Relaxed point defects in NiCu (R-3m)

Each is one defect in a periodic cell, named by the atoms that it adds and removes. Nearby atoms may have rearranged, and its site needn't be the most stable one. Unless it was free, the lattice is the bulk crystal's, which may come from another functional.

One Ni vacancy (Cu32Ni31), relaxed in r2SCAN:
63
Lattice="4.9616 -8.5938 0 -9.9233 0 0 0 -5.7292 -8.1618" pbc="T T T"
Ni -4.962 -10.028 -8.156
Ni -6.203 -7.877 -8.156
Ni -3.72 -7.877 -8.156
Cu -4.962 -12.902 -6.16
Cu -8.693 -6.439 -6.16
Cu -1.23 -6.439 -6.16
Cu -2.486 -12.894 -6.13
Cu 0 -12.889 -6.123
Cu 2.486 -12.894 -6.13
Cu -3.722 -10.743 -6.114
Cu -1.239 -10.743 -6.123
Cu 1.239 -10.743 -6.123
Cu 3.722 -10.743 -6.114
Cu -4.962 -8.594 -6.108
Cu -2.48 -8.593 -6.114
Cu 0 -8.588 -6.13
Cu 2.48 -8.593 -6.114
Cu -6.203 -6.445 -6.114
Cu -3.72 -6.445 -6.114
Ni -3.722 -9.309 -4.06
Ni -1.239 -9.312 -4.081
Ni 1.239 -9.312 -4.081
Ni 3.722 -9.309 -4.06
Ni -4.962 -7.163 -4.06
Ni -2.481 -7.162 -4.081
Ni 0 -7.16 -4.101
Ni 2.481 -7.162 -4.081
Ni -8.684 -5.014 -4.101
Ni -6.201 -5.011 -4.081
Ni -3.723 -5.011 -4.081
Ni -1.239 -5.014 -4.101
Ni -7.44 -2.865 -4.081
Ni -4.962 -2.865 -4.081
Ni -2.483 -2.865 -4.081
Ni 0 -2.865 -4.081
Cu 0 -5.729 -2.054
Cu -3.731 -7.884 -2.002
Cu -1.242 -7.878 -2.048
Cu 1.242 -7.878 -2.048
Cu 3.731 -7.884 -2.002
Cu -7.442 -5.73 -2.048
Cu -4.962 -5.735 -2.032
Cu -2.481 -5.73 -2.048
Cu -8.684 -3.58 -2.048
Cu -6.201 -3.58 -2.039
Cu -3.723 -3.58 -2.039
Cu -1.24 -3.58 -2.048
Cu -7.448 -1.429 -2.032
Cu -4.962 -1.434 -2.039
Cu -2.475 -1.429 -2.032
Cu 0 -1.421 -2.002
Ni -3.717 -6.437 0
Ni -1.242 -6.446 -0.005
Ni 1.242 -6.446 -0.005
Ni 3.717 -6.437 0
Ni -2.481 -4.297 0
Ni 0 -4.295 -0.005
Ni 2.481 -4.297 0
Ni -1.245 -2.157 0
Ni 1.245 -2.157 0
Ni -7.433 0 0
Ni -4.962 0 0
Ni -2.49 0 0

One Cu vacancy (Cu31Ni32), relaxed in r2SCAN:
63
Lattice="4.9616 -8.5938 0 -9.9233 0 0 0 -5.7292 -8.1618" pbc="T T T"
Ni -4.962 -10.026 -8.16
Ni -6.202 -7.877 -8.16
Ni -3.721 -7.877 -8.16
Cu -4.962 -12.891 -6.128
Cu -3.721 -10.742 -6.121
Cu -1.241 -10.742 -6.115
Cu 1.241 -10.742 -6.115
Cu 3.721 -10.742 -6.121
Cu -4.962 -8.594 -6.121
Cu -2.481 -8.594 -6.121
Cu 0 -8.594 -6.121
Cu 2.481 -8.594 -6.121
Cu -8.683 -6.445 -6.128
Cu -6.202 -6.445 -6.121
Cu -3.721 -6.445 -6.121
Cu -1.241 -6.445 -6.128
Cu -7.443 -4.297 -6.121
Cu -4.962 -4.297 -6.115
Cu -2.481 -4.297 -6.121
Ni -3.721 -9.31 -4.082
Ni -1.241 -9.303 -4.073
Ni 1.241 -9.303 -4.073
Ni 3.721 -9.31 -4.082
Ni -4.962 -7.161 -4.082
Ni -2.471 -7.156 -4.077
Ni 2.471 -7.156 -4.077
Ni 0 -7.14 -4.072
Ni -6.208 -5.017 -4.073
Ni -3.715 -5.017 -4.073
Ni -1.222 -5.024 -4.072
Ni 1.222 -5.024 -4.072
Ni -7.449 -2.868 -4.073
Ni -4.962 -2.865 -4.071
Ni -2.474 -2.868 -4.073
Ni 0 -2.876 -4.077
Cu 0 -10.017 -2.035
Cu -3.713 -7.873 -2.045
Cu 3.713 -7.873 -2.045
Cu -1.217 -7.838 -2.04
Cu 1.217 -7.838 -2.04
Cu -4.962 -5.729 -2.04
Cu -2.435 -5.729 -2.04
Cu 2.435 -5.729 -2.04
Cu -6.21 -3.585 -2.035
Cu -3.713 -3.585 -2.035
Cu -1.217 -3.62 -2.04
Cu 1.217 -3.62 -2.04
Cu -7.442 -1.432 -2.04
Cu -2.481 -1.432 -2.04
Cu 0 -1.442 -2.045
Ni -4.962 -8.594 -0.01
Ni -2.475 -8.59 -0.007
Ni 0 -8.583 -0.003
Ni 2.475 -8.59 -0.007
Ni -3.715 -6.442 -0.007
Ni -1.222 -6.435 -0.009
Ni 1.222 -6.435 -0.009
Ni 3.715 -6.442 -0.007
Ni -2.471 -4.303 -0.003
Ni 0 -4.319 -0.009
Ni 2.471 -4.303 -0.003
Ni -1.241 -2.156 -0.007
Ni 1.241 -2.156 -0.007
